Relaxed crystal structures

RhBi2 (P-1), relaxed in r2SCAN+D4:
{"group": "P-1", "cell": {"a": 6.807, "b": 7.067, "c": 7.096, "alpha": 104.74, "beta": 99.98, "gamma": 105.79}, "sites": [["Rh", "2i", 0.042, 0.0384, 0.2149], ["Rh", "2i", 0.0434, 0.5957, 0.2176], ["Bi", "2i", 0.2179, 0.4344, 0.5107], ["Bi", "2i", 0.2369, 0.9502, 0.5319], ["Bi", "2i", 0.2469, 0.8099, 0.9893], ["Bi", "2i", 0.2608, 0.3324, 0.0459]]}

RhAs2 (P-1), relaxed in r2SCAN+D4:
{"group": "P-1", "cell": {"a": 5.629, "b": 6.53, "c": 6.547, "alpha": 104.64, "beta": 94.1, "gamma": 107.69}, "sites": [["Rh", "2i", 0.0411, 0.0336, 0.2169], ["Rh", "2i", 0.0453, 0.5993, 0.2202], ["As", "2i", 0.2372, 0.4297, 0.4779], ["As", "2i", 0.2544, 0.947, 0.5043], ["As", "2i", 0.2527, 0.8048, 0.9629], ["As", "2i", 0.2651, 0.3294, 0.034]]}

IrBi3 (Pnma), relaxed in r2SCAN+D4:
{"group": "Pnma", "cell": {"a": 8.835, "b": 4.348, "c": 11.456}, "sites": [["Ir", "4c", 0.1049, 0.25, 0.5169], ["Bi", "4c", 0.3139, 0.25, 0.878], ["Bi", "4c", 0.4113, 0.25, 0.5799], ["Bi", "4c", 0.3938, 0.25, 0.1732]]}

IrBi3 (Pnma), relaxed in LDA:
{"group": "Pnma", "cell": {"a": 8.781, "b": 4.192, "c": 11.431}, "sites": [["Ir", "4c", 0.1018, 0.25, 0.5231], ["Bi", "4c", 0.3012, 0.25, 0.8855], ["Bi", "4c", 0.4002, 0.25, 0.594], ["Bi", "4c", 0.3969, 0.25, 0.1815]]}

IrAs2 (P-1), relaxed in r2SCAN+D4:
{"group": "P-1", "cell": {"a": 5.817, "b": 6.574, "c": 6.562, "alpha": 104.56, "beta": 96.79, "gamma": 107.25}, "sites": [["Ir", "2i", 0.0433, 0.036, 0.2189], ["Ir", "2i", 0.046, 0.5989, 0.2227], ["As", "2i", 0.2178, 0.4253, 0.4864], ["As", "2i", 0.2476, 0.9493, 0.5167], ["As", "2i", 0.2498, 0.8059, 0.9716], ["As", "2i", 0.265, 0.3337, 0.0443]]}

IrSb2 (P-1), relaxed in r2SCAN+D4:
{"group": "P-1", "cell": {"a": 6.536, "b": 6.98, "c": 6.898, "alpha": 104.76, "beta": 100.31, "gamma": 106.14}, "sites": [["Ir", "2i", 0.0431, 0.0369, 0.2172], ["Ir", "2i", 0.0443, 0.5979, 0.222], ["Sb", "2i", 0.2133, 0.428, 0.5046], ["Sb", "2i", 0.2408, 0.9527, 0.5358], ["Sb", "2i", 0.2483, 0.8084, 0.9878], ["Sb", "2i", 0.2641, 0.3354, 0.0525]]}

IrBi2 (P-1), relaxed in r2SCAN+D4:
{"group": "P-1", "cell": {"a": 6.868, "b": 7.174, "c": 7.086, "alpha": 104.84, "beta": 100.88, "gamma": 105.89}, "sites": [["Ir", "2i", 0.0423, 0.0382, 0.2149], ["Ir", "2i", 0.0445, 0.5957, 0.2193], ["Bi", "2i", 0.2136, 0.4303, 0.5106], ["Bi", "2i", 0.2377, 0.9526, 0.5366], ["Bi", "2i", 0.2474, 0.8099, 0.9908], ["Bi", "2i", 0.263, 0.3351, 0.0505]]}

RhSb2 (P-1), relaxed in r2SCAN+D4:
{"group": "P-1", "cell": {"a": 6.436, "b": 6.87, "c": 6.903, "alpha": 104.68, "beta": 97.91, "gamma": 106.2}, "sites": [["Rh", "2i", 0.041, 0.0364, 0.2152], ["Rh", "2i", 0.0425, 0.5973, 0.2183], ["Sb", "2i", 0.2215, 0.4322, 0.4993], ["Sb", "2i", 0.2421, 0.9489, 0.5232], ["Sb", "2i", 0.2483, 0.808, 0.9801], ["Sb", "2i", 0.2616, 0.3313, 0.0416]]}
